Relaxed structures from a DFT study of an O vacancy near the interface of amorphous HfO2 on amorphous In3GaZn2O8

They can include metastable forms and reference structures, such as a clean host or a free molecule. Learned potentials proposed many of the starting structures, and made any amorphous part.

A periodic cell (Ga20Hf80In60O319Zn40, charge +2), relaxed in HSE06:
519
Lattice="11 11 0 -11 11 0 0 0 26.6804" pbc="T T T"
O 4.341 5.754 0.328
In 1.714 9.245 0.3
O 4.345 16.795 0.326
In 1.713 20.261 0.273
O -5.908 11.008 0.502
O 5.06 11.017 0.51
O -7.536 8.297 0.714
O 3.476 8.278 0.715
Ga 0.819 4.096 0.751
Ga 0.822 15.1 0.758
O -0.513 5.403 0.906
O -0.505 16.416 0.908
In -1.371 1.833 0.954
In -1.403 12.875 0.985
O 0.4 7.788 1.138
Zn -5.892 12.878 1.102
Zn 5.07 12.88 1.1
O 0.389 18.81 1.12
O -3.966 5.303 1.423
Zn -4.109 7.38 1.442
Zn 6.898 7.416 1.442
O -3.983 16.323 1.449
O -3.594 9.705 1.524
O 7.426 9.701 1.467
O -2.156 7.369 1.581
O -2.155 18.373 1.558
In -1.414 9.415 1.822
In -1.394 20.411 1.791
O 0.594 2.602 1.901
O 0.685 10.218 1.914
In -9.101 11.962 1.932
O 0.594 13.621 1.925
O 0.692 21.236 1.892
O 1.931 5.077 1.964
In -6.143 9.52 1.963
In 4.84 9.527 1.963
In 1.871 11.956 1.951
O 1.932 16.09 1.964
In 3.661 6.521 2.108
In 3.653 17.537 2.107
In -2.105 5.276 2.357
Ga 0.734 6.47 2.421
Zn -3.783 11.419 2.405
Zn 7.211 11.413 2.353
O -7.427 13.16 2.413
O 3.551 13.154 2.419
Zn 5.932 15.133 2.439
In -2.107 16.295 2.352
Ga 0.727 17.485 2.402
O -1.764 11.435 2.498
O 9.23 11.423 2.478
O -4.558 13.295 2.536
O 6.438 13.284 2.515
Zn -5.053 15.14 2.485
O -1.831 3.214 2.767
O -5.632 7.628 2.77
O 5.368 7.636 2.76
O -1.838 14.232 2.77
O -7.892 10.422 2.902
O 3.098 10.414 2.912
Zn 3.021 3.818 3.259
O 2.124 7.371 3.269
Zn 3.021 14.824 3.261
O 2.112 18.385 3.26
O 4.6 16.04 3.435
O 4.596 5.045 3.455
O -5.26 10.706 3.58
O 5.747 10.704 3.559
O -0.513 5.981 3.661
In 1.521 9.258 3.707
O -0.512 16.991 3.652
In 1.521 20.276 3.691
Zn -6.809 11.856 3.847
Zn 4.194 11.856 3.838
O -0.76 9.108 3.898
O -0.757 20.108 3.879
In -0.002 3.348 4.001
Zn -3.221 13.466 3.991
Zn 7.765 13.456 3.973
In 0.005 14.367 4.002
O -3.113 5.628 4.242
O -3.108 16.633 4.244
O 0.648 1.276 4.302
O 0.655 12.288 4.305
In -1.07 11.13 4.534
In 9.921 11.123 4.521
O 1.845 3.989 4.743
In -5.252 6.581 4.667
In 5.751 6.59 4.669
In -1.786 7.394 4.674
In -1.78 18.4 4.672
O 1.852 14.992 4.755
O -3.743 8.097 4.873
O 7.262 8.106 4.858
O -3.01 11.681 4.94
O 7.984 11.678 4.933
In -4.393 9.931 5.342
In 6.606 9.935 5.33
O -7.56 12.308 5.509
O 3.453 12.312 5.503
O -1.211 3.662 5.635
O -1.201 14.681 5.636
O 3.817 6.898 5.68
O -9.173 9.311 5.741
O -3.931 14.101 5.697
O 7.055 14.096 5.685
O 3.809 17.904 5.67
O 1.83 9.283 5.752
Ga -2.919 4.654 5.854
Ga -2.912 15.665 5.86
In 2.596 5.244 6.212
In 2.594 16.256 6.22
O -6.282 9.699 6.337
O 4.719 9.699 6.332
In -9.497 12.087 6.251
In 1.514 12.125 6.253
O -4.694 5.513 6.352
O -4.683 16.52 6.35
Ga -7.674 8.464 6.511
Ga 3.334 8.455 6.523
O -0.358 11.019 6.529
O 10.62 11.008 6.525
O -1.116 7.904 6.554
O -1.112 18.903 6.554
Ga -6.767 11.397 6.911
Ga 4.237 11.398 6.907
In 7.606 12.421 6.945
Zn -5.496 14.586 6.869
Zn 5.496 14.591 6.873
Zn 0.294 9.154 6.971
In -3.386 12.419 6.958
Zn 0.298 20.152 6.975
O -3.564 10.353 7.208
O 7.42 10.358 7.205
O -5.446 12.556 7.386
O 5.548 12.564 7.397
O 3.832 4.246 7.486
O -2.192 5.287 7.454
O 1.011 5.484 7.471
O 3.823 15.251 7.497
O -2.191 16.292 7.467
O 1.013 16.495 7.483
In -0.435 3.945 7.654
In -0.427 14.956 7.661
O 0.827 2.217 7.915
Ga -1.853 7.017 7.942
O -8.284 11.263 7.918
O 2.72 11.281 7.913
O 0.845 13.237 7.923
Ga -1.85 18.025 7.948
O -1.939 2.29 8.072
O -1.921 13.296 8.066
Zn -4.641 6.043 8.171
Zn -4.63 17.038 8.168
O 2.8 19.09 8.242
O 2.825 8.088 8.264
In -0.701 11.56 8.563
In 10.283 11.555 8.565
O -3.462 7.531 8.745
O 7.539 7.542 8.745
O -4.664 15.063 8.803
O 6.326 15.072 8.808
O 0.472 9.742 8.859
O 0.462 20.747 8.862
Zn 1.466 6.696 8.958
Zn 1.473 17.7 8.976
In -3.966 9.635 9.086
In 7.018 9.652 9.086
O -0.587 6.994 9.285
Zn -8.869 12.88 9.331
O -0.586 18.004 9.295
Zn -5.572 12.291 9.398
Zn 5.407 12.305 9.406
Zn 2.14 12.91 9.352
In 4.309 4.427 9.532
In -8.401 9.752 9.53
In 2.605 9.776 9.517
In 4.3 15.454 9.539
O -5.981 10.359 9.577
O 4.987 10.371 9.586
In -2.992 3.336 9.739
O -1.964 10.019 9.735
O 9.025 10.018 9.738
O -3.706 12.239 9.714
O 7.272 12.223 9.722
In -2.973 14.345 9.736
O -0.974 4.213 9.784
O -5.735 6.405 9.833
O 5.282 6.388 9.823
O -0.954 15.22 9.789
O -7.024 13.411 9.854
O 3.985 13.446 9.899
O 2.661 5.634 10.221
Ga -0.498 8.776 10.251
O 2.659 16.641 10.259
Ga -0.502 19.786 10.26
O -0.589 1.168 10.521
O -0.567 12.172 10.513
O 1.325 8.018 10.711
O -8.692 11.41 10.745
O 2.322 11.424 10.748
O 1.332 19.033 10.713
Ga -1.202 5.88 10.771
Ga -1.188 16.885 10.779
In -3.996 7.029 10.981
In 7.022 7.041 10.969
In 3.787 7.174 11.065
In 3.779 18.163 11.139
O 1.644 2.919 11.18
O -2.992 5.245 11.166
O -4.346 9.046 11.169
O 6.623 9.049 11.151
In -2.478 11.563 11.236
In 8.505 11.554 11.243
O 1.659 13.94 11.199
O -2.98 16.251 11.162
O -1.832 7.636 11.321
O -1.831 18.645 11.332
Ga -5.83 10.103 11.53
Ga 5.145 10.106 11.539
In -0.403 3.005 11.55
O -7.421 9.124 11.566
O 3.559 9.113 11.577
In -0.377 14.005 11.557
O -2.465 13.683 11.746
O -2.499 2.679 11.758
Zn -10.256 11.375 11.846
Zn 0.756 11.369 11.839
In -7.431 12.87 11.888
In 3.556 12.9 11.93
O -6.925 15.03 12.017
In 2.046 4.739 12.054
O -0.202 9.677 12.083
O 4.042 15.044 12.133
In 2.038 15.766 12.113
O -0.201 20.678 12.094
O -0.114 5.199 12.153
O -5.568 11.852 12.215
O 5.415 11.857 12.235
O -0.117 16.214 12.174
O 5.415 6.718 12.534
O -5.59 6.727 12.556
In 1.336 8.348 12.772
In 1.332 19.322 12.786
Zn -2.974 4.182 12.892
Zn -2.878 15.189 12.891
O -2.926 10.695 13.021
O 8.04 10.67 13.015
O 2.63 6.568 13.093
In -1.878 8.783 13.066
In -1.875 19.784 13.085
O -0.153 1.539 13.164
O -0.156 12.501 13.16
Ga -5.917 16.002 13.152
O 2.588 17.583 13.19
Ga 4.976 16.078 13.286
O -8.355 12.017 13.567
O 2.633 11.976 13.583
O -5.778 9.849 13.7
O 5.208 9.831 13.697
O -0.274 7.464 13.822
O -4.541 15.007 13.755
O 6.39 15.071 13.823
O -0.291 18.49 13.866
O 1.297 3.972 13.961
Zn -5.12 8.036 13.978
Zn 5.885 8.029 13.969
O 1.257 14.926 13.971
O -3.256 7.753 14.111
O -3.263 18.733 14.107
Hf -4.615 11.399 14.205
Hf 6.361 11.411 14.183
Hf -0.025 5.561 14.326
Zn -7.607 10.372 14.335
O -1.802 4.596 14.386
Zn 3.365 10.326 14.355
O -1.772 15.593 14.423
Hf 0.004 16.584 14.374
Hf 1.233 2.048 14.672
O 2.255 8.705 14.674
O -8.76 8.779 14.663
Zn -1.194 11.713 14.694
Zn 9.819 11.775 14.711
Hf 1.209 13.026 14.676
O 4.359 5.189 14.874
O 4.331 16.302 15.026
Hf 3.204 6.853 15.067
O -5.776 12.903 15.086
O 5.213 12.913 15.127
O 0.497 10.926 15.419
O -10.48 10.998 15.403
O -2.899 11.413 15.4
O 8.09 11.503 15.355
Hf 3.147 18.004 15.35
Zn -2.708 6.729 15.577
Zn -2.688 17.683 15.554
O -0.513 2.504 15.672
O 4.842 7.905 15.678
O -6.088 7.975 15.684
O -0.535 13.414 15.667
Hf -5.134 14.86 15.735
O 1.574 6.016 15.818
Hf 5.808 14.887 15.79
O 1.507 16.914 15.832
O -0.964 5.944 16.209
O -5.099 10.784 16.219
O 5.903 10.757 16.177
O 2.465 13.329 16.249
O -8.519 13.405 16.235
O -7.861 10.731 16.295
O 3.13 10.657 16.319
O -0.97 16.946 16.256
Hf -1.762 3.883 16.41
O -4.019 5.436 16.392
O -3.477 13.788 16.366
O 7.484 13.819 16.408
Hf -1.702 14.846 16.427
O -4.059 16.447 16.364
Hf -9.611 9.754 16.669
Hf 1.346 9.757 16.738
Hf -6.635 12.223 16.854
Hf 4.329 12.185 16.86
O 7.657 7.93 17.035
O -3.344 7.934 17.087
Hf 5.849 8.931 17.144
Hf -5.18 8.943 17.21
Hf -3.215 11.91 17.315
Hf 7.773 11.902 17.288
O -6.266 14.375 17.322
O 2.503 18.839 17.272
O -0.248 8.283 17.352
O 4.627 14.39 17.358
O -0.184 19.3 17.369
O 0.108 4.16 17.646
Hf 0.611 6.398 17.599
O 9.474 10.686 17.64
O 0.153 15.107 17.597
Hf 0.665 17.427 17.645
O -1.535 10.693 17.721
Hf 1.978 3.296 17.922
O 2.288 7.903 17.869
Hf 2.031 14.314 17.915
O -1.774 2.067 18.241
O -2.331 4.693 18.221
O -2.361 15.649 18.197
O 5.946 12.28 18.322
O -1.74 13.093 18.252
Hf -3.888 17.004 18.332
Hf -1.947 19.805 18.319
Hf -3.927 6.04 18.353
O -5.675 7.401 18.445
O 5.368 7.423 18.443
Hf -1.957 8.813 18.369
O -5.045 12.281 18.352
O -6.498 9.905 18.532
O 4.546 9.93 18.486
O 7.234 10.02 18.498
O -9.71 10.685 18.476
O 1.248 10.765 18.474
O -3.776 10.019 18.553
O -7.647 12.913 18.682
O 3.35 12.863 18.692
O 2.188 16.182 18.721
O 2.167 5.137 18.76
O 0.861 2.129 19.121
Hf -0.525 0.537 19.223
Hf -0.526 11.625 19.243
O 0.9 13.175 19.172
Hf 3.74 8.193 19.34
O 5.984 15.808 19.313
O -5.058 15.865 19.324
Hf -1.021 3.613 19.417
Hf -7.374 8.162 19.4
Hf -5.772 14.036 19.441
Hf 5.232 14.005 19.446
Hf -0.945 14.712 19.441
O -0.158 6.179 19.525
O -2.67 7.2 19.529
O -0.306 16.894 19.497
O -2.642 18.198 19.48
O 1.517 18.737 19.755
O -0.898 9.436 20.024
Hf -5.12 10.721 20.035
Hf 5.92 10.737 20.015
O -0.975 20.492 19.977
Hf -8.517 11.698 20.098
Hf 2.48 11.674 20.104
O -4.213 13.514 20.54
O 6.843 13.472 20.491
O 2.536 9.589 20.647
Hf 1.54 16.805 20.638
O -1.203 1.922 20.696
O -2.239 4.575 20.725
Hf 1.481 5.625 20.678
O 3.378 6.705 20.676
O -8.289 9.737 20.746
O 4.498 12.024 20.727
O -6.503 12.071 20.732
O -1.184 12.997 20.727
O -2.307 15.54 20.709
O 3.637 17.569 20.654
O -5.936 9.055 20.921
O 5.034 9.112 20.914
O 0.428 3.976 21.014
O -10.38 11.19 21.008
O 0.602 11.267 21.058
O -6.8 14.752 21.105
O 0.469 15.04 21.061
Hf -1.697 17.367 21.133
Hf -1.682 6.435 21.156
O 4.31 14.697 21.156
Hf 0.705 20.079 21.198
O -3.706 10.68 21.41
O 7.348 10.656 21.357
Hf 0.557 9.269 21.465
O 2.296 12.942 21.724
O -8.743 12.952 21.718
O 0.201 7.102 21.795
O 0.11 18.002 21.877
Hf -3.505 3.528 21.977
Hf -3.516 14.545 22.023
Hf 0.264 2.091 22.112
Hf 0.314 13.22 22.099
O -2.958 18.626 22.092
Hf 4.343 5.523 22.205
O -2.904 7.689 22.153
Hf 4.398 16.517 22.242
O -4.569 5.25 22.385
O -4.639 16.249 22.372
O 2.265 16.657 22.539
O 2.199 5.609 22.579
Hf 3.871 9.142 22.606
Hf -7.11 9.167 22.608
Hf -6.87 13.188 22.64
Hf 8.202 9.541 22.664
Hf 4.149 13.17 22.661
Hf -2.895 9.603 22.766
O 1.957 19.583 22.829
O -0.784 20.414 22.799
O 1.926 8.654 22.936
O -0.856 9.476 22.902
O -2.102 5.423 23.064
O 4.154 11.044 23.111
O -6.831 11.078 23.117
O -2.178 16.358 23.062
O -2.083 2.647 23.238
O 4.745 7.376 23.235
O 6.206 13.385 23.219
O -6.23 7.388 23.264
O -4.836 13.417 23.261
O -2.135 13.654 23.321
O 4.042 4.107 23.614
O 4.048 15.068 23.643
O 0.582 0.692 23.722
O 0.425 3.262 23.804
Hf -3.726 6.615 23.816
O 0.551 11.701 23.765
O 0.418 14.288 23.838
Hf -3.743 17.607 23.791
Hf 1.357 17.883 23.831
Hf 1.368 6.893 23.868
O 8.612 10.936 24.229
O -3.824 8.679 24.306
O 7.247 8.668 24.253
O -2.424 10.97 24.313
Hf -1.271 4.243 24.538
O -7.799 12.887 24.549
Hf 7.54 12.722 24.647
O 3.2 12.849 24.565
Hf -1.303 15.252 24.579
Hf -3.511 12.771 24.712
Hf -0.503 21.256 24.701
O -7.235 9.236 24.843
O 3.791 9.21 24.845
Hf -0.545 10.312 24.817
O -0.062 5.946 24.912
O -4.888 11.242 24.923
O 6.124 11.237 24.919
O -0.071 16.941 24.901
O -5.234 5.84 25.003
O 5.76 5.838 25.002
O 2.811 6.335 25.067
O 2.814 17.334 25.054
O 0.587 19.53 25.247
Hf 1.16 1.93 25.264
O 0.538 8.546 25.289
Hf 4.116 11.135 25.263
Hf -6.886 11.16 25.253
Hf 1.162 12.934 25.277
O -2.979 3.55 25.42
O -2.579 6.29 25.474
O -2.975 14.558 25.527
O -2.576 17.268 25.458
Hf 3.853 4.331 25.598
Hf -6.501 7.424 25.598
Hf 4.502 7.408 25.613
Hf 3.844 15.362 25.613
Hf 7.273 9.933 26.082
Hf -3.776 9.966 26.148
O -0.151 0.588 26.19
O -0.42 3.141 26.194
O -0.42 14.149 26.217
O -1.722 20.174 26.202
O 2.148 3.541 26.272
Zn -4.251 4.691 26.303
O -1.758 9.192 26.259
O -0.159 11.625 26.269
O 2.154 14.541 26.283
Zn -4.266 15.73 26.329
Hf -0.983 7.141 26.387
O -5.724 14.162 26.357
O 5.259 14.208 26.41
Hf -0.979 18.138 26.361
O -8.615 11.329 26.5
O 2.371 11.295 26.504
O -4.977 8.328 26.619
O 6.051 8.318 26.569
O 7.955 11.999 26.595
O -3.087 12.015 26.658
